Relaxed surfaces of Sr2PtO4 (Pbca)

Miller indices refer to the conventional cell with roughly a = 5.6 Å, b = 5.6 Å, c = 12.6 Å. A slab's termination, or an adsorbate's site, needn't be the most stable one. Unless it was free, the lattice is the bulk crystal's, which may come from another functional.

A (001) slab (16 O, 4 Pt and 8 Sr atoms), relaxed in r2SCAN:
28
Lattice="5.456 0 0 0 5.5712 0 0 0 25.9954" pbc="T T F"
O 2.598 0.006 7.694
O 0.13 2.792 7.694
Sr 0.017 0.215 7.823
Sr 2.711 3 7.823
O 3.754 1.726 9.54
O 4.43 4.512 9.54
Pt 2.728 0.002 9.749
Pt 0 2.788 9.749
O 1.013 1.052 9.915
O 1.715 3.838 9.915
Sr 2.731 2.589 11.704
Sr 5.453 5.375 11.704
O 5.342 2.766 11.829
O 2.842 5.552 11.829
O 2.614 2.766 14.166
O 0.114 5.552 14.166
Sr 0.003 2.589 14.292
Sr 2.725 5.375 14.292
O 3.741 1.052 16.08
O 4.443 3.838 16.08
Pt 0 0.002 16.247
Pt 2.728 2.788 16.247
O 1.026 1.726 16.456
O 1.702 4.512 16.456
Sr 2.745 0.215 18.172
Sr 5.439 3 18.172
O 5.326 0.006 18.302
O 2.858 2.792 18.302
